Relaxed structures: CrAg3Se4

In CrAg3Se4, every Se atom was replaced by S or Te. Each began in the structure of CrAg3Se4, and the atoms and the lattice relaxed within its symmetry.

CrAg3Te4 (P-43m), held on the lattice of CrAg3Se4, spin-polarized, relaxed in PBEsol (VASP):
{"group": "P-43m", "cell": {"a": 6.075}, "sites": [["Ag", "3c", 0, 0.5, 0.5], ["Cr", "1b", 0.5, 0.5, 0.5], ["Te", "4e", 0.2499, 0.2499, 0.2499]]}
